Relaxed structures from a DFT study of the reaction RuCp2 → Ru(C5H5)* + C5H5* (dissociative adsorption) on bare Ta(110)

They can include metastable forms and reference structures, such as a clean host or a free molecule. Learned potentials proposed many of the starting structures, and made any amorphous part.

A slab (Ta64), relaxed in r2SCAN+rVV10 with the first 32 atoms held:
64
Lattice="11.4097 0 0 -3.8032 10.7572 0 0 0 25" pbc="T T F"
Ta 0.951 1.345 6
Ta 3.803 1.345 6
Ta 6.656 1.345 6
Ta 9.508 1.345 6
Ta 0 4.034 6
Ta 2.852 4.034 6
Ta 5.705 4.034 6
Ta 8.557 4.034 6
Ta -0.951 6.723 6
Ta 1.902 6.723 6
Ta 4.754 6.723 6
Ta 7.606 6.723 6
Ta -1.902 9.412 6
Ta 0.951 9.412 6
Ta 3.803 9.412 6
Ta 6.656 9.412 6
Ta 0 0 8.329
Ta 2.852 0 8.329
Ta 5.705 0 8.329
Ta 8.557 0 8.329
Ta -0.951 2.689 8.329
Ta 1.902 2.689 8.329
Ta 4.754 2.689 8.329
Ta 7.606 2.689 8.329
Ta -1.902 5.379 8.329
Ta 0.951 5.379 8.329
Ta 3.803 5.379 8.329
Ta 6.656 5.379 8.329
Ta -2.852 8.068 8.329
Ta 0 8.068 8.329
Ta 2.852 8.068 8.329
Ta 5.705 8.068 8.329
Ta 0.951 1.344 10.649
Ta 3.803 1.345 10.649
Ta 6.656 1.344 10.65
Ta 9.508 1.345 10.65
Ta 0 4.033 10.65
Ta 2.852 4.034 10.649
Ta 5.705 4.033 10.65
Ta 8.558 4.034 10.65
Ta -0.951 6.723 10.65
Ta 4.754 6.723 10.649
Ta -1.902 9.413 10.65
Ta 0.951 9.412 10.65
Ta 6.656 9.413 10.649
Ta 1.902 6.723 10.65
Ta 7.607 6.723 10.65
Ta 3.803 9.413 10.65
Ta 0.001 -0.001 12.884
Ta 2.852 0.001 12.886
Ta 5.704 -0.001 12.884
Ta 8.557 0.001 12.886
Ta -0.95 2.688 12.886
Ta 1.903 2.689 12.884
Ta 4.754 2.689 12.886
Ta 7.607 2.69 12.884
Ta -1.9 5.379 12.885
Ta 0.951 5.378 12.886
Ta 3.803 5.379 12.884
Ta 6.656 5.376 12.885
Ta -2.852 8.069 12.885
Ta 0 8.067 12.885
Ta 2.854 8.069 12.886
Ta 5.705 8.068 12.884

A slab (C10H10RuTa64), relaxed in r2SCAN+rVV10 with the first 32 atoms held:
85
Lattice="11.4097 0 0 -3.8032 10.7572 0 0 0 25" pbc="T T F"
Ta 0.951 1.345 6
Ta 3.803 1.345 6
Ta 6.656 1.345 6
Ta 9.508 1.345 6
Ta 0 4.034 6
Ta 2.852 4.034 6
Ta 5.705 4.034 6
Ta 8.557 4.034 6
Ta -0.951 6.723 6
Ta 1.902 6.723 6
Ta 4.754 6.723 6
Ta 7.606 6.723 6
Ta -1.902 9.412 6
Ta 0.951 9.412 6
Ta 3.803 9.412 6
Ta 6.656 9.412 6
Ta 0 0 8.329
Ta 2.852 0 8.329
Ta 5.705 0 8.329
Ta 8.557 0 8.329
Ta -0.951 2.689 8.329
Ta 1.902 2.689 8.329
Ta 4.754 2.689 8.329
Ta 7.606 2.689 8.329
Ta -1.902 5.379 8.329
Ta 0.951 5.379 8.329
Ta 3.803 5.379 8.329
Ta 6.656 5.379 8.329
Ta -2.852 8.068 8.329
Ta 0 8.068 8.329
Ta 2.852 8.068 8.329
Ta 5.705 8.068 8.329
Ta 0.962 1.338 10.648
Ta 0.001 4.023 10.634
Ta 8.56 4.03 10.618
Ta 5.722 4.06 10.644
Ta -0.968 6.717 10.622
Ta 7.599 6.732 10.632
Ta -1.898 9.418 10.65
Ta 0.955 9.396 10.612
Ta 6.67 9.426 10.648
Ta 3.799 1.315 10.659
Ta 9.512 1.334 10.654
Ta 6.663 1.353 10.656
Ta 2.858 4.024 10.656
Ta 1.899 6.709 10.66
Ta 4.761 6.74 10.668
Ta 3.821 9.426 10.664
Ta 9.487 5.364 12.846
Ta 0.049 0.011 12.922
Ta -0.934 2.673 12.888
Ta 1.817 2.729 12.892
Ta 7.628 2.669 12.95
Ta 3.827 5.325 12.899
Ta 0.935 5.377 12.89
Ta 6.652 5.388 12.882
Ta -0.039 8.079 12.866
Ta 5.833 8.06 12.925
Ta 8.536 8.087 12.893
Ta 2.911 0.04 13
Ta 4.739 2.743 13.036
Ta 2.995 7.981 12.97
Ta 1.93 10.671 12.999
Ta 4.796 10.749 12.958
C 6.947 0.997 14.672
C 4.496 1.042 14.768
C 6.38 2.442 14.804
Ru 1.455 8.782 14.857
C 4.933 2.422 15.14
C 5.683 0.138 15.16
H 3.539 0.719 15.223
H 7.801 0.743 15.316
H 0.767 5.732 15.327
H 6.976 3.18 15.356
C 1.025 6.694 15.772
H 4.541 2.926 16.015
H 3.261 6.603 15.95
H 5.78 0.085 16.241
C 2.334 7.112 16.168
H -0.994 7.536 16.232
C 0.078 7.597 16.347
C 2.183 8.266 16.981
C 0.791 8.552 17.102
H 2.993 8.826 17.423
H 0.355 9.38 17.64

A slab (C10H10RuTa64), relaxed in r2SCAN+rVV10 with the first 32 atoms held:
85
Lattice="11.4097 0 0 -3.8032 10.7572 0 0 0 25" pbc="T T F"
Ta 0.951 1.345 6
Ta 3.803 1.345 6
Ta 6.656 1.345 6
Ta 9.508 1.345 6
Ta 0 4.034 6
Ta 2.852 4.034 6
Ta 5.705 4.034 6
Ta 8.557 4.034 6
Ta -0.951 6.723 6
Ta 1.902 6.723 6
Ta 4.754 6.723 6
Ta 7.606 6.723 6
Ta -1.902 9.412 6
Ta 0.951 9.412 6
Ta 3.803 9.412 6
Ta 6.656 9.412 6
Ta 0 0 8.329
Ta 2.852 0 8.329
Ta 5.705 0 8.329
Ta 8.557 0 8.329
Ta -0.951 2.689 8.329
Ta 1.902 2.689 8.329
Ta 4.754 2.689 8.329
Ta 7.606 2.689 8.329
Ta -1.902 5.379 8.329
Ta 0.951 5.379 8.329
Ta 3.803 5.379 8.329
Ta 6.656 5.379 8.329
Ta -2.852 8.068 8.329
Ta 0 8.068 8.329
Ta 2.852 8.068 8.329
Ta 5.705 8.068 8.329
Ta 0.962 1.338 10.648
Ta 0.002 4.023 10.634
Ta 8.56 4.03 10.617
Ta 5.721 4.061 10.644
Ta -0.969 6.717 10.622
Ta 7.598 6.731 10.632
Ta 0.954 9.397 10.612
Ta 6.669 9.426 10.648
Ta 3.8 1.316 10.659
Ta 9.512 1.335 10.654
Ta 6.664 1.354 10.656
Ta 2.857 4.025 10.656
Ta 1.899 6.709 10.66
Ta 4.76 6.74 10.668
Ta -1.898 9.418 10.65
Ta 3.82 9.425 10.665
Ta 9.486 5.363 12.844
Ta 0.049 0.011 12.922
Ta -0.934 2.673 12.888
Ta 1.815 2.73 12.892
Ta 7.629 2.669 12.948
Ta 3.825 5.326 12.901
Ta 0.935 5.378 12.89
Ta 6.651 5.388 12.883
Ta -0.04 8.081 12.863
Ta 5.833 8.061 12.925
Ta 8.535 8.084 12.893
Ta 2.912 0.042 13
Ta 4.739 2.746 13.036
Ta 2.995 7.981 12.972
Ta 1.931 10.672 12.998
Ta 4.797 10.749 12.958
C 6.947 1 14.67
C 4.496 1.045 14.768
C 6.38 2.446 14.803
Ru 1.453 8.787 14.856
C 4.934 2.426 15.14
C 5.684 0.142 15.159
H 3.54 0.722 15.223
H 7.802 0.747 15.313
H 0.763 5.741 15.327
H 6.977 3.184 15.355
C 1.018 6.703 15.772
H 4.542 2.929 16.015
H 3.252 6.615 15.963
H 5.782 0.088 16.241
C 2.323 7.123 16.175
H -1.005 7.543 16.22
C 0.066 7.606 16.341
C 2.166 8.277 16.987
C 0.774 8.562 17.099
H 2.973 8.839 17.435
H 0.333 9.389 17.636

A slab (C10H10RuTa64), relaxed in r2SCAN+rVV10 with the first 32 atoms held:
85
Lattice="11.4097 0 0 -3.8032 10.7572 0 0 0 25" pbc="T T F"
Ta 0.951 1.345 6
Ta 3.803 1.345 6
Ta 6.656 1.345 6
Ta 9.508 1.345 6
Ta 0 4.034 6
Ta 2.852 4.034 6
Ta 5.705 4.034 6
Ta 8.557 4.034 6
Ta -0.951 6.723 6
Ta 1.902 6.723 6
Ta 4.754 6.723 6
Ta 7.606 6.723 6
Ta -1.902 9.412 6
Ta 0.951 9.412 6
Ta 3.803 9.412 6
Ta 6.656 9.412 6
Ta 0 0 8.329
Ta 2.852 0 8.329
Ta 5.705 0 8.329
Ta 8.557 0 8.329
Ta -0.951 2.689 8.329
Ta 1.902 2.689 8.329
Ta 4.754 2.689 8.329
Ta 7.606 2.689 8.329
Ta -1.902 5.379 8.329
Ta 0.951 5.379 8.329
Ta 3.803 5.379 8.329
Ta 6.656 5.379 8.329
Ta -2.852 8.068 8.329
Ta 0 8.068 8.329
Ta 2.852 8.068 8.329
Ta 5.705 8.068 8.329
Ta 0.949 1.328 10.614
Ta 9.509 1.37 10.629
Ta 0.003 4.028 10.635
Ta 2.832 4.001 10.622
Ta 8.542 4.043 10.647
Ta -0.948 6.719 10.645
Ta 7.596 6.739 10.632
Ta -1.896 9.406 10.629
Ta 0.96 9.406 10.624
Ta 6.668 9.432 10.641
Ta 3.806 1.333 10.659
Ta 6.66 1.369 10.651
Ta 5.674 4.05 10.686
Ta 1.914 6.707 10.686
Ta 4.752 6.729 10.656
Ta 3.804 9.415 10.652
Ta 5.671 0.003 12.877
Ta -0.922 2.679 12.878
Ta 1.887 2.663 12.924
Ta 7.666 2.687 12.9
Ta -1.875 5.321 12.909
Ta 0.825 5.434 12.892
Ta -2.789 8.008 12.868
Ta 0.042 8.126 12.872
Ta -0.992 10.735 12.852
Ta -3.767 10.754 12.91
Ta 3.699 5.268 12.975
Ta 6.672 5.385 12.982
Ta 5.785 8.134 12.97
Ta 4.697 10.748 12.993
Ta 4.798 2.679 13.09
Ta 2.935 8.106 13.18
C 3.223 3.42 14.811
Ru 5.123 6.122 14.752
C 3.23 10.033 14.76
C 5.542 9.524 14.898
H 2.193 3.004 15.018
C 4.587 10.66 15.092
C 4.755 8.242 15.181
C 3.305 8.596 15.246
H 2.365 10.596 15.158
H 4.291 1.501 15.404
C 4.332 2.584 15.351
H 6.502 9.612 15.409
C 3.423 4.77 15.46
H 2.556 5.337 15.783
H 8.486 0.558 15.951
C 5.178 3.376 16.124
H 5.135 7.708 16.09
H 2.733 8.306 16.123
C 4.63 4.688 16.275
H 6.064 3.023 16.634
H 4.792 5.258 17.186

A slab (C10H10RuTa64), relaxed in r2SCAN+rVV10 with the first 32 atoms held:
85
Lattice="11.4097 0 0 -3.8032 10.7572 0 0 0 25" pbc="T T F"
Ta 0.951 1.345 6
Ta 3.803 1.345 6
Ta 6.656 1.345 6
Ta 9.508 1.345 6
Ta 0 4.034 6
Ta 2.852 4.034 6
Ta 5.705 4.034 6
Ta 8.557 4.034 6
Ta -0.951 6.723 6
Ta 1.902 6.723 6
Ta 4.754 6.723 6
Ta 7.606 6.723 6
Ta -1.902 9.412 6
Ta 0.951 9.412 6
Ta 3.803 9.412 6
Ta 6.656 9.412 6
Ta 0 0 8.329
Ta 2.852 0 8.329
Ta 5.705 0 8.329
Ta 8.557 0 8.329
Ta -0.951 2.689 8.329
Ta 1.902 2.689 8.329
Ta 4.754 2.689 8.329
Ta 7.606 2.689 8.329
Ta -1.902 5.379 8.329
Ta 0.951 5.379 8.329
Ta 3.803 5.379 8.329
Ta 6.656 5.379 8.329
Ta -2.852 8.068 8.329
Ta 0 8.068 8.329
Ta 2.852 8.068 8.329
Ta 5.705 8.068 8.329
Ta 0.96 1.34 10.636
Ta 3.813 1.338 10.645
Ta 9.516 1.356 10.587
Ta -0.002 4.032 10.64
Ta 2.854 4.021 10.631
Ta 8.549 4.041 10.636
Ta -0.964 6.721 10.631
Ta 1.901 6.723 10.637
Ta 7.597 6.73 10.645
Ta 6.661 1.34 10.656
Ta 5.701 4.035 10.652
Ta 4.755 6.735 10.678
Ta -1.9 9.41 10.652
Ta 0.961 9.418 10.678
Ta 3.804 9.414 10.709
Ta 6.649 9.415 10.657
Ta 3.835 5.313 12.844
Ta -0.073 8.076 12.844
Ta 2.84 0.052 12.876
Ta 8.624 0.092 12.914
Ta 1.874 2.709 12.885
Ta 4.722 2.663 12.899
Ta 7.559 2.748 12.873
Ta 10.433 2.655 12.864
Ta -1.876 5.36 12.885
Ta 0.968 5.404 12.86
Ta 6.709 5.384 12.876
Ta 8.542 8.03 12.899
Ta -3.731 10.733 12.873
Ta 5.753 0 13.01
Ta 5.688 8.111 13.009
Ta 2.783 7.971 13.056
C 4.851 9.541 14.854
C 3.579 10.444 14.855
C 4.355 8.102 15
C 2.384 9.5 14.999
C 2.907 8.148 15.337
H 7.42 0.584 15.472
H 4.974 7.335 15.462
H 1.455 9.831 15.461
H 5.686 9.872 15.471
H 2.308 7.304 15.647
Ru 3.734 9.318 16.89
H 9.108 0.49 18.445
H 6.42 0.654 18.537
H 5.982 8.644 18.576
C 4.978 9.039 18.62
C 4.622 10.419 18.559
C 3.198 10.503 18.594
C 3.777 8.265 18.741
C 2.67 9.173 18.725
H 3.721 7.191 18.827
H 1.627 8.908 18.802
